Relaxed structures: ZnSe/Cd0.6875Mg0.3125S0.9375Se0.0625 on ZnSe(001)

Each layer is strained to the substrate's lattice, and an alloy is one quasirandom cell.

A superlattice of the two layers (Cd18Mg6S22Se26Zn24), relaxed in r2SCAN:
96
Lattice="7.9861 0 0 0 7.9861 0 0 0 35.0646" pbc="T T T"
Zn 0.01 0.002 0.701
Zn 3.989 0.005 0.719
Zn 0.021 3.988 0.716
Zn 3.978 3.991 0.724
Se 1.995 0.002 2.128
Se 5.996 0.001 2.109
Se 1.996 3.991 2.142
Se 5.996 3.992 2.106
Zn 1.997 1.991 3.535
Zn 5.993 1.997 3.515
Zn 1.997 5.995 3.531
Zn 5.993 5.99 3.513
Se 4 1.996 4.932
Se 7.983 1.996 4.934
Se 4 5.99 4.93
Se 7.983 5.99 4.932
Zn 3.996 0 6.339
Zn 7.984 0 6.338
Zn 3.996 3.994 6.338
Zn 7.985 3.994 6.337
Se 1.996 0 7.744
Se 5.991 0 7.746
Se 1.996 3.994 7.743
Se 5.991 3.994 7.746
Zn 5.991 1.997 9.15
Zn 1.993 1.998 9.151
Zn 1.993 5.99 9.151
Zn 5.991 5.99 9.151
Se 3.993 1.996 10.552
Se 7.983 1.999 10.563
Se 3.993 5.991 10.552
Se 7.983 5.99 10.563
Zn 3.991 0.001 11.959
Zn 7.982 0.001 11.969
Zn 3.998 3.993 11.954
Zn 7.976 3.994 11.973
Se 1.999 0.001 13.368
Se 5.981 0.001 13.374
Se 2.005 3.993 13.356
Se 5.976 3.994 13.383
Zn 2.012 2.006 14.768
Zn 5.967 1.994 14.791
Zn 2.012 5.981 14.766
Zn 5.967 5.994 14.79
Se 0.006 2.015 16.144
Se 0.006 5.968 16.145
Se 3.979 1.962 16.209
Se 3.979 6.03 16.211
Mg 3.912 0.004 17.815
Cd 0.053 7.985 17.804
Cd 0.001 3.991 17.863
Cd 3.99 3.996 17.869
Se 5.929 0.005 19.331
S 2.044 0.004 19.351
S 1.987 3.99 19.419
S 5.998 3.984 19.409
Cd 1.982 1.976 20.939
Cd 1.984 6.011 20.929
Cd 6.007 2.023 20.989
Cd 6.009 5.958 20.968
S 0.013 1.939 22.535
S 3.981 1.993 22.483
S 3.989 5.984 22.461
S 0.008 6.054 22.514
Cd 4.006 3.997 24.002
Cd 7.974 4.005 23.995
Cd 4.015 7.972 24.01
Mg 7.975 7.981 23.993
S 1.935 7.914 25.444
S 6.058 0.002 25.502
S 2.001 4.05 25.514
S 5.986 3.999 25.57
Cd 2.002 1.971 26.929
Mg 5.984 1.981 26.925
Mg 2.001 6 26.936
Mg 5.985 6.014 26.938
S 0.005 5.976 28.312
S 3.987 6.054 28.346
S 4.053 1.941 28.406
S 7.925 2.003 28.372
Mg 3.934 7.975 29.835
Cd 4.004 4.015 29.865
Cd 7.977 4.008 29.899
Cd 0.039 7.964 29.867
S 2.006 3.998 31.415
S 5.983 4.002 31.44
S 2.06 7.983 31.371
Se 5.918 7.972 31.398
Cd 2.009 1.984 32.937
Cd 2.009 6.003 32.945
Cd 5.986 2.035 33.011
Cd 5.986 5.946 33.035
S 0.026 1.998 34.516
S 3.974 2.002 34.536
S 0.03 5.986 34.528
S 3.97 5.986 34.549
